Relaxed surfaces of NaInGe2O6 (C2/c)

Miller indices refer to the conventional cell with roughly a = 10.2 Å, b = 9.2 Å, c = 5.6 Å, beta = 107.3°. A slab's termination, or an adsorbate's site, needn't be the most stable one. Unless it was free, the lattice is the bulk crystal's, which may come from another functional.

A (110) slab (8 Ge, 4 In, 4 Na and 24 O atoms), relaxed in r2SCAN:
40
Lattice="5.6039 0 0 1.5136 6.7057 0 0 0 27.8093" pbc="T T F"
O 0.639 0.719 7.287
O 6.287 3.743 7.68
In 1.351 5.675 8.042
Ge 0.786 2.111 8.319
O 5.112 6.341 8.647
O 2.259 2.156 9.316
Na 4.35 4.301 9.443
O 5.045 2.035 9.528
Ge 3.574 1.019 9.683
O 2.426 5.649 9.805
O 3.324 0.605 11.341
O 6.091 4.251 11.369
Ge 2.033 5.125 11.396
O 3.303 3.921 11.721
Na 1.4 1.872 11.78
Ge 4.833 4.023 12.621
O 1.987 6.404 12.59
In 4.207 0.626 13.215
O 5.176 2.489 13.303
O 4.775 5.389 13.709
O 2.343 1.316 14.1
O 1.942 4.217 14.507
In 2.91 6.08 14.594
O 5.131 0.302 15.219
Ge 2.284 2.683 15.188
Na 5.718 4.834 16.029
O 3.814 2.785 16.088
Ge 5.084 1.581 16.414
O 1.026 2.454 16.44
O 3.793 6.101 16.469
O 4.692 1.056 18.004
Ge 3.543 5.686 18.126
O 2.072 4.671 18.281
Na 2.767 2.405 18.366
O 4.859 4.55 18.493
O 2.005 0.365 19.163
Ge 6.332 4.595 19.49
In 5.767 1.031 19.767
O 0.83 2.963 20.13
O 6.478 5.987 20.523

A (110) slab with OH added as an adsorbate (8 Ge, 1 H, 4 In, 4 Na and 25 O atoms, net moment 1 μB), relaxed in r2SCAN with the first 30 atoms held:
42
Lattice="5.6039 0 0 1.5136 6.7057 0 0 0 27.8093" pbc="T T F"
O 0.639 0.719 6.037
O 6.287 3.743 6.43
In 1.351 5.675 6.792
Ge 0.786 2.111 7.069
O 5.112 6.341 7.397
O 2.259 2.156 8.066
Na 4.35 4.301 8.193
O 5.045 2.035 8.278
Ge 3.574 1.019 8.433
O 2.426 5.649 8.555
O 3.324 0.605 10.091
O 6.091 4.251 10.119
Ge 2.033 5.125 10.146
Na 1.4 1.872 10.53
O 3.303 3.921 10.471
O 1.987 6.404 11.34
Ge 4.833 4.023 11.371
In 4.207 0.626 11.965
O 5.176 2.489 12.053
O 4.775 5.389 12.459
O 2.343 1.316 12.85
O 1.942 4.217 13.257
In 2.91 6.08 13.344
Ge 2.284 2.683 13.938
O 5.131 0.302 13.969
O 3.814 2.785 14.838
Na 5.718 4.834 14.779
Ge 5.084 1.581 15.164
O 1.026 2.454 15.19
O 3.793 6.101 15.219
O 4.708 0.997 16.735
O 1.927 4.744 16.864
Ge 3.441 5.693 16.851
O 4.703 4.503 17.3
Na 2.887 2.392 17.382
O 1.889 0.295 17.99
Ge 6.268 4.556 18.121
In 5.684 1.092 18.569
O 0.98 2.978 18.758
O 6.439 5.881 19.273
O 3.947 1.668 19.542
H 3.415 0.893 19.774

A (110) slab with OH added as an adsorbate (8 Ge, 1 H, 4 In, 4 Na and 25 O atoms, net moment 1 μB), relaxed in HSE06+D4 with the first 30 atoms held:
42
Lattice="5.6039 0 0 1.5136 6.7057 0 0 0 27.8093" pbc="T T F"
O 0.639 0.719 6.037
O 6.287 3.743 6.43
In 1.351 5.675 6.792
Ge 0.786 2.111 7.069
O 5.112 6.341 7.397
O 2.259 2.156 8.066
Na 4.35 4.301 8.193
O 5.045 2.035 8.278
Ge 3.574 1.019 8.433
O 2.426 5.649 8.555
O 3.324 0.605 10.091
O 6.091 4.251 10.119
Ge 2.033 5.125 10.146
Na 1.4 1.872 10.53
O 3.303 3.921 10.471
O 1.987 6.404 11.34
Ge 4.833 4.023 11.371
In 4.207 0.626 11.965
O 5.176 2.489 12.053
O 4.775 5.389 12.459
O 2.343 1.316 12.85
O 1.942 4.217 13.257
In 2.91 6.08 13.344
Ge 2.284 2.683 13.938
O 5.131 0.302 13.969
O 3.814 2.785 14.838
Na 5.718 4.834 14.779
Ge 5.084 1.581 15.164
O 1.026 2.454 15.19
O 3.793 6.101 15.219
O 4.726 1.01 16.738
O 1.855 4.807 16.809
Ge 3.402 5.694 16.832
O 4.639 4.49 17.322
Na 2.936 2.327 17.496
O 1.867 0.25 18.006
Ge 6.231 4.522 18.056
In 5.712 1.129 18.551
O 1.012 2.992 18.711
O 6.431 5.813 19.295
O 4.021 1.537 19.603
H 3.508 0.763 19.857

A (110) slab with OH added as an adsorbate (8 Ge, 1 H, 4 In, 4 Na and 25 O atoms, net moment 1 μB), relaxed in HSE06+D4 with the first 30 atoms held:
42
Lattice="5.6039 0 0 1.5136 6.7057 0 0 0 27.8093" pbc="T T F"
O 0.639 0.719 6.037
O 6.287 3.743 6.43
In 1.351 5.675 6.792
Ge 0.786 2.111 7.069
O 5.112 6.341 7.397
O 2.259 2.156 8.066
Na 4.35 4.301 8.193
O 5.045 2.035 8.278
Ge 3.574 1.019 8.433
O 2.426 5.649 8.555
O 3.324 0.605 10.091
O 6.091 4.251 10.119
Ge 2.033 5.125 10.146
Na 1.4 1.872 10.53
O 3.303 3.921 10.471
O 1.987 6.404 11.34
Ge 4.833 4.023 11.371
In 4.207 0.626 11.965
O 5.176 2.489 12.053
O 4.775 5.389 12.459
O 2.343 1.316 12.85
O 1.942 4.217 13.257
In 2.91 6.08 13.344
Ge 2.284 2.683 13.938
O 5.131 0.302 13.969
O 3.814 2.785 14.838
Na 5.718 4.834 14.779
Ge 5.084 1.581 15.164
O 1.026 2.454 15.19
O 3.793 6.101 15.219
O 4.69 1.034 16.735
O 1.99 4.706 16.908
Ge 3.484 5.671 16.853
Na 2.737 2.392 17.115
O 4.775 4.531 17.287
O 1.922 0.319 17.939
Ge 6.312 4.539 18.168
In 5.669 1.068 18.551
O 0.936 2.928 18.749
H 3.102 0.643 19.06
O 6.559 5.867 19.259
O 3.808 1.021 19.66

A (110) slab (8 Ge, 4 In, 4 Na and 24 O atoms), relaxed in HSE06+D4 with the first 30 atoms held:
40
Lattice="5.6039 0 0 1.5136 6.7057 0 0 0 27.8093" pbc="T T F"
O 0.639 0.719 6.037
O 6.287 3.743 6.43
In 1.351 5.675 6.792
Ge 0.786 2.111 7.069
O 5.112 6.341 7.397
O 2.259 2.156 8.066
Na 4.35 4.301 8.193
O 5.045 2.035 8.278
Ge 3.574 1.019 8.433
O 2.426 5.649 8.555
O 3.324 0.605 10.091
O 6.091 4.251 10.119
Ge 2.033 5.125 10.146
Na 1.4 1.872 10.53
O 3.303 3.921 10.471
O 1.987 6.404 11.34
Ge 4.833 4.023 11.371
In 4.207 0.626 11.965
O 5.176 2.489 12.053
O 4.775 5.389 12.459
O 2.343 1.316 12.85
O 1.942 4.217 13.257
In 2.91 6.08 13.344
Ge 2.284 2.683 13.938
O 5.131 0.302 13.969
O 3.814 2.785 14.838
Na 5.718 4.834 14.779
Ge 5.084 1.581 15.164
O 1.026 2.454 15.19
O 3.793 6.101 15.219
O 4.7 1.065 16.752
Ge 3.555 5.682 16.87
O 2.096 4.662 17.039
Na 2.78 2.395 17.117
O 4.881 4.567 17.228
O 2.002 0.363 17.895
Ge 6.345 4.592 18.229
In 5.776 1.03 18.5
O 0.816 2.961 18.866
O 6.492 5.99 19.245
